Relaxed surfaces of Pb4Sn2SbVO13 (P21)

Miller indices refer to the conventional cell with roughly a = 7.4 Å, b = 10.5 Å, c = 7.5 Å, beta = 90.1°. A slab's termination, or an adsorbate's site, needn't be the most stable one. Unless it was free, the lattice is the bulk crystal's, which may come from another functional.

A (011) slab (52 O, 16 Pb, 4 Sb, 8 Sn and 4 V atoms), relaxed in r2SCAN with the first 32 atoms held:
84
Lattice="7.4443 0 0 -0.0708 12.9138 0 0 0 26.5445" pbc="T T F"
V 3.822 6.361 11.281
Pb 5.661 3.071 11.436
Sn 1.814 3.245 11.444
Sn 0.033 6.454 11.423
Sb 5.521 9.659 11.418
Sn 7.341 12.907 11.417
Pb 1.883 9.553 11.512
V 3.623 0.096 11.552
O 3.277 1.793 11.788
O 5.441 5.97 11.785
O 4.118 8.298 11.846
O 6.996 8.399 11.842
O 1.933 12.404 11.753
O 0.32 1.947 11.877
O 4.141 12.651 13.177
O 1.876 3.67 13.446
O 0.378 6.201 13.422
O 3.288 6.24 13.4
O 5.498 10.072 13.368
O 7.107 12.692 13.433
Pb 3.656 8.42 14.288
Sn 5.56 11.818 14.436
Pb 7.42 2.122 14.495
Sb 1.853 5.371 14.485
Pb -0.046 8.567 14.479
Pb 5.491 5.247 14.554
Pb 1.712 11.767 14.603
Pb 3.718 2.253 14.697
O 5.53 7.434 15.212
O 1.844 1.053 15.319
O 0.377 4.552 15.532
O 7.053 10.977 15.515
O 5.284 5.948 7.31
O 0.407 1.888 7.4
O 7.253 8.514 7.442
O 3.46 1.926 7.547
O 1.89 12.193 7.506
Pb 0.222 3.969 8.223
Pb 3.876 4.404 8.249
Pb 0.012 10.909 8.278
Pb 5.475 1.043 8.38
Sb 1.898 1.051 8.364
Sn 5.809 7.483 8.392
Pb 1.639 7.623 8.367
Pb 3.619 11.021 8.595
O 5.66 3.207 9.163
O 1.794 9.751 9.305
O 7.289 6.664 9.439
O 0.47 0.184 9.496
O 1.799 2.755 9.497
O 5.453 9.158 9.488
O 3.35 0.185 9.643
O 4.181 6.712 9.66
O 5.514 0.664 10.988
O 6.984 10.928 11.028
O 4.076 10.962 11.015
O 0.253 4.479 11.053
O 3.252 4.682 11.081
O 1.957 7.144 11.085
O 5.617 0.559 15.636
O 1.759 7.065 15.606
O 3.232 4.533 15.665
O 4.064 10.971 15.73
O 5.482 4.982 17.121
O 4.076 2.283 17.167
V 3.749 10.749 17.381
O 1.851 11.42 17.375
Sb 5.51 0.981 17.502
Sn 7.406 4.373 17.47
Sn 1.754 7.496 17.542
O 3.123 9.067 17.529
Sn 7.33 10.838 17.492
O 6.913 2.378 17.58
O 0.257 8.871 17.608
Pb 5.53 7.337 17.676
Pb 1.948 1.053 17.789
V 3.552 4.43 17.816
O 1.857 3.811 17.983
O 5.35 10.345 17.961
O 4.014 12.606 18
O 3.213 6.208 18.073
O 6.899 12.719 18.134
O 0.257 6.259 18.161
O 4.198 3.997 19.203

A (100) slab (52 O, 16 Pb, 4 Sb, 8 Sn and 4 V atoms), relaxed in r2SCAN:
84
Lattice="7.4571 0 0 0 10.5433 0 0 0 30.2668" pbc="T T F"
O 4.069 10.31 7.398
Pb 1.838 8.989 7.459
O 7.222 10.354 7.455
Sn 5.636 9.17 7.892
O 4.196 7.669 8.037
O 7.094 7.731 7.989
Pb 3.824 1.087 9.208
Pb 7.455 1.095 9.28
O 1.932 7.222 9.317
O 1.916 10.392 9.482
O 1.822 3.425 9.649
O 5.572 5.824 9.633
Sn 7.421 6.687 9.636
Sb 3.829 6.746 9.689
O 5.584 10.101 9.706
O 3.345 5.324 10.922
O 0.462 5.312 10.982
O 4.156 8.144 10.958
O 6.887 8.11 10.991
V 1.726 3.852 11.216
Pb 5.37 3.906 11.231
V 5.741 9.337 11.542
Pb 2.105 9.374 11.503
O 4.083 0.117 11.787
O 6.923 0.069 11.817
O 0.498 2.766 11.801
O 3.206 2.844 11.868
O 1.844 0.662 13.146
Sb 3.653 1.44 13.229
O 5.497 2.181 13.239
O 1.833 4.894 13.198
O 5.524 5.16 13.202
Pb 0.014 6.433 13.233
O 5.533 8.799 13.163
Sn 7.418 1.424 13.299
Pb 3.618 6.468 13.316
O 4.028 0.159 14.731
O 3.242 2.688 14.71
O 0.29 2.769 14.749
O 7.086 0.104 14.824
Pb 5.611 3.894 15.127
Sn 1.797 4.077 15.063
Pb 1.704 9.166 15.14
Sn 5.519 9.349 15.204
O 0.23 5.376 15.443
O 3.287 5.431 15.535
O 7.026 8.041 15.517
O 4.074 7.96 15.557
Pb 3.697 1.196 16.95
Pb 7.302 1.161 17.034
Sb 3.663 6.711 17.038
Sn 7.355 6.695 16.968
O 1.819 7.453 17.028
O 1.783 3.527 17.103
O 5.472 5.933 17.12
O 5.483 10.166 17.069
O 1.792 10.431 17.065
O 4.11 8.115 18.399
O 0.393 5.341 18.45
O 3.233 5.389 18.48
O 6.818 8.037 18.466
V 1.575 4.065 18.724
Pb 5.21 4.103 18.764
Pb 1.946 9.177 19.036
V 5.589 9.123 19.051
O 6.854 0.04 19.284
O 3.971 0.053 19.345
O 0.429 2.839 19.276
O 3.16 2.872 19.308
O 1.744 0.553 20.634
Sn 7.352 1.415 20.631
Sb 3.486 1.475 20.578
O 1.732 4.829 20.561
O 5.494 8.697 20.618
O 5.4 5.12 20.785
O 5.384 1.951 20.95
Pb 7.318 6.367 20.987
Pb 3.491 6.358 21.059
O 3.119 2.397 22.23
O 0.222 2.459 22.278
Sn 1.68 3.899 22.375
Pb 5.478 3.717 22.808
O 0.094 5.082 22.811
O 3.247 5.038 22.869

A (110) slab (52 O, 16 Pb, 4 Sb, 8 Sn and 4 V atoms), relaxed in r2SCAN with the first 32 atoms held:
84
Lattice="7.4571 0 0 0.0707 12.9064 0 0 0 26.7205" pbc="T T F"
O 5.625 2.57 11.17
O 0.437 6.624 11.214
O 1.983 3.281 11.521
O 5.615 9.735 11.519
V 5.795 1.136 12.142
Pb 2.15 1.106 12.281
Pb 0.129 4.455 12.255
Sn 1.938 7.499 12.281
Pb 5.653 7.556 12.269
Pb 3.816 10.916 12.285
Pb 3.783 4.397 12.378
Pb 7.469 10.82 12.381
O 0.414 8.467 13.233
O 5.651 12.29 13.214
O 6.909 1.796 13.342
O 4.13 1.918 13.328
O 1.947 5.733 13.361
O 3.421 8.403 13.359
O 1.892 1.58 14.819
O 4.191 10.494 14.845
O 7.161 10.565 14.773
O 0.557 4.096 14.925
O 3.31 4.104 14.902
O 5.636 7.98 14.894
Sn 0.085 8.632 15.24
Sn 5.661 11.863 15.24
Sn 7.443 2.124 15.317
Sb 3.732 2.184 15.268
Pb 5.378 5.43 15.296
Sb 3.796 8.605 15.313
Pb 1.945 11.87 15.298
V 1.732 5.309 15.372
O 2.202 10.203 7.729
O 7.176 1.856 8.609
O 3.406 8.193 8.644
O 0.489 8.314 8.613
O 5.668 12.293 8.552
O 4.179 1.837 8.652
O 1.954 5.74 8.655
Pb 1.894 3.193 8.978
Pb 5.333 9.648 9.014
O 4.227 4.508 9.06
V 1.646 9.57 9.101
O 1.98 0.506 9.163
Sn 5.686 3.075 9.211
Sb 3.731 6.422 9.228
Sn 0.074 12.841 9.179
Sn 0.146 6.453 9.267
O 5.643 6.947 9.326
Sb 3.957 12.902 9.301
O 7.159 4.452 9.375
O 0.45 10.912 9.556
O 3.577 11.073 9.743
O 2.046 9.047 10.88
O 6.964 0.326 11.107
O 3.395 6.474 11.113
O 4.203 0.407 11.155
O 0.602 6.628 15.515
O 3.381 6.649 15.608
O 4.095 0.277 15.69
O 5.567 2.821 15.699
O 7.159 0.181 15.778
O 1.965 9.213 15.772
O 1.936 5.075 17.067
O 3.259 2.353 17.177
O 4.202 8.819 17.189
O 6.972 8.779 17.2
O 5.688 11.436 17.234
O 0.386 2.377 17.312
O 5.593 5.402 17.546
O 2.025 11.628 17.54
Sn 1.881 3.419 18.246
Pb 2.301 9.446 18.333
Pb 7.447 12.479 18.273
Pb 7.389 6.564 18.409
Pb 4.024 12.485 18.384
Pb 5.839 3.198 18.483
Pb 3.718 6.262 18.51
V 5.777 9.462 18.503
O 0.303 4.242 19.224
O 4.253 10.364 19.163
O 3.416 4.164 19.274
O 6.969 10.378 19.287
O 5.693 7.975 19.356

A (001) slab (52 O, 16 Pb, 4 Sb, 8 Sn and 4 V atoms), relaxed in r2SCAN:
84
Lattice="7.4443 0 0 0 10.5433 0 0 0 30.1658" pbc="T T F"
O 6.844 10.32 7.217
Pb 1.794 8.819 7.611
O 7.158 7.542 7.86
Sn 5.706 8.918 7.9
O 4.022 7.965 8
O 3.185 5.401 8.217
Pb 7.271 1.142 9.17
V 3.701 6.376 9.347
O 1.748 10.44 9.4
O 1.796 3.01 9.547
O 5.433 6.023 9.454
O 1.871 7.399 9.47
Sn 7.391 6.65 9.63
O 5.558 9.961 9.594
Pb 3.462 1.526 9.657
O 0.308 5.136 10.821
O 3.187 5.347 10.868
O 4.091 7.961 10.992
O 6.98 8.025 10.999
Pb 5.604 3.757 11.326
Sb 1.802 3.88 11.279
Pb 1.89 9.194 11.303
Sb 5.472 9.284 11.448
O 6.962 0.016 11.747
O 4.056 0.106 11.8
O 3.239 2.581 11.754
O 0.274 2.733 11.817
Pb 3.675 6.597 12.935
O 1.838 4.711 13.096
O 5.539 5.233 13.114
O 1.906 0.745 13.228
Sn 7.315 1.333 13.232
O 5.421 2.165 13.214
Pb 7.39 6.61 13.326
O 5.5 8.468 13.253
V 3.552 1.293 13.364
O 4.117 0.111 14.543
O 3.223 2.629 14.507
O 0.245 2.654 14.739
O 7.062 0.032 14.798
Pb 5.505 3.828 14.956
Sn 1.753 3.982 15.015
Pb 1.798 9.1 15.21
Sn 5.55 9.253 15.151
O 0.24 5.303 15.368
O 7.057 7.926 15.427
O 3.186 5.383 15.623
O 4.08 7.901 15.658
Pb 7.357 1.339 16.84
V 3.751 6.564 16.802
O 1.802 3.197 16.912
O 5.397 6.016 16.937
Sn 7.433 6.605 16.933
O 1.882 7.437 16.952
O 5.464 9.983 17.07
O 1.764 10.504 17.052
Pb 3.628 1.325 17.231
O 7.029 8.005 18.349
O 0.341 5.288 18.419
O 3.247 5.378 18.366
O 4.064 7.853 18.412
Sb 1.83 4.013 18.718
Pb 1.698 9.029 18.84
Pb 5.413 3.922 18.863
Sb 5.5 9.151 18.887
O 3.212 2.689 19.173
O 0.323 2.753 19.166
O 4.116 0.076 19.297
O 6.995 10.407 19.345
Sn 7.356 1.378 20.536
Pb 3.841 6.798 20.509
O 1.745 4.69 20.571
O 5.507 8.282 20.619
O 1.87 0.752 20.711
O 5.432 2.128 20.695
V 3.601 1.104 20.818
O 5.555 5.168 20.766
Pb 0.032 6.414 20.996
O 4.118 0.129 21.949
O 3.281 2.694 22.166
O 0.145 2.271 22.306
Sn 1.597 3.646 22.266
Pb 5.508 3.547 22.555
O 0.459 5.049 22.948
